Relaxed surfaces of NaTa2N3 (P-3m1)

Miller indices refer to the conventional cell with roughly a = 3.1 Å, c = 8.2 Å. A slab's termination, or an adsorbate's site, needn't be the most stable one. Unless it was free, the lattice is the bulk crystal's, which may come from another functional.

A (10-12) slab (15 N, 5 Na and 10 Ta atoms), relaxed in r2SCAN with the first 6 atoms held:
30
Lattice="3.1315 0 0 0 9.7596 0 0 0 24.3288" pbc="T T F"
N 1.566 1.797 11.959
Ta 0 0.414 12.122
Na 0 3.731 12.164
Ta 0 7.048 12.207
N 1.566 8.611 12.164
N 1.566 5.664 12.37
N 1.566 1.877 7.427
N 1.566 4.69 7.443
Na 0 6.73 7.353
Ta 0 3.503 7.694
N 1.566 8.651 7.761
Ta 0 0.397 7.892
N 0 3.313 9.635
Ta 1.566 1.8 9.765
Ta 1.566 8.542 9.758
Na 1.566 5.233 9.915
N 0 0.25 10.022
N 0 7.179 10.135
N 0 0.282 14.194
N 0 7.212 14.307
Na 1.566 2.228 14.414
Ta 1.566 5.662 14.564
Ta 1.566 8.679 14.57
N 0 4.149 14.694
Ta 0 7.065 16.437
Ta 0 3.959 16.635
N 1.566 8.57 16.568
N 1.566 2.771 16.885
N 1.566 5.584 16.902
Na 0 0.732 16.976

A (10-13) slab (36 N, 12 Na and 24 Ta atoms), relaxed in r2SCAN with the first 26 atoms held:
72
Lattice="6.263 0 0 1.5658 11.4902 0 0 0 26.3902" pbc="T T F"
Na 1.566 7.65 11.28
Na 4.697 7.65 11.28
N 3.132 9.505 11.861
N 6.263 9.505 11.861
Ta 1.566 10.894 11.973
Ta 4.697 10.894 11.973
N 1.566 0.944 12.238
N 4.697 0.944 12.238
Ta 3.132 2.485 12.502
Ta 6.263 2.485 12.502
N 1.566 3.874 12.614
N 4.697 3.874 12.614
Na 3.132 5.729 13.195
Na 6.263 5.729 13.195
N 1.566 7.585 13.776
N 4.697 7.585 13.776
Ta 3.132 8.973 13.888
Ta 6.263 8.973 13.888
N 1.566 10.514 14.153
N 4.697 10.514 14.153
Ta 1.566 0.565 14.417
Ta 4.697 0.565 14.417
N 3.132 1.953 14.53
N 6.263 1.953 14.53
Na 1.566 3.809 15.11
Na 4.697 3.809 15.11
Na 6.223 0.384 7.263
N 4.725 1.984 7.923
N 1.583 1.92 8.029
N 4.678 4.895 8.182
Ta 3.248 3.246 8.347
N 1.597 4.792 8.342
Ta 6.234 3.341 8.399
N 1.534 7.587 8.718
Ta 3.085 6.339 8.804
Ta 6.185 6.423 8.791
N 4.657 7.625 8.818
Na 3.137 9.483 9.301
Na 6.23 9.575 9.316
Ta 1.593 1.187 9.844
N 1.614 11.37 9.846
N 4.704 11.424 9.969
Ta 4.757 1.418 10.082
N 3.019 2.86 10.341
N 6.413 2.73 10.395
Ta 4.755 4.313 10.478
Ta 1.422 4.406 10.624
N 3.086 5.799 10.663
N 6.273 5.913 10.696
N 3.122 5.546 15.695
N 6.309 5.66 15.727
Ta 1.709 7.053 15.766
Ta 4.639 7.146 15.912
N 6.376 8.599 16.049
N 2.982 8.728 15.995
Ta 4.637 10.041 16.308
N 4.69 0.035 16.421
N 1.518 0.088 16.544
Ta 1.539 10.272 16.546
Na 3.165 1.884 17.074
Na 6.258 1.975 17.089
N 4.738 3.834 17.572
Ta 3.209 5.036 17.599
Ta 6.309 5.119 17.586
N 1.597 3.872 17.672
N 1.534 6.667 18.048
Ta 3.16 8.118 17.991
Ta 6.147 8.213 18.043
N 4.717 6.564 18.208
N 1.549 9.539 18.362
N 4.669 9.475 18.467
Na 3.171 11.075 19.127
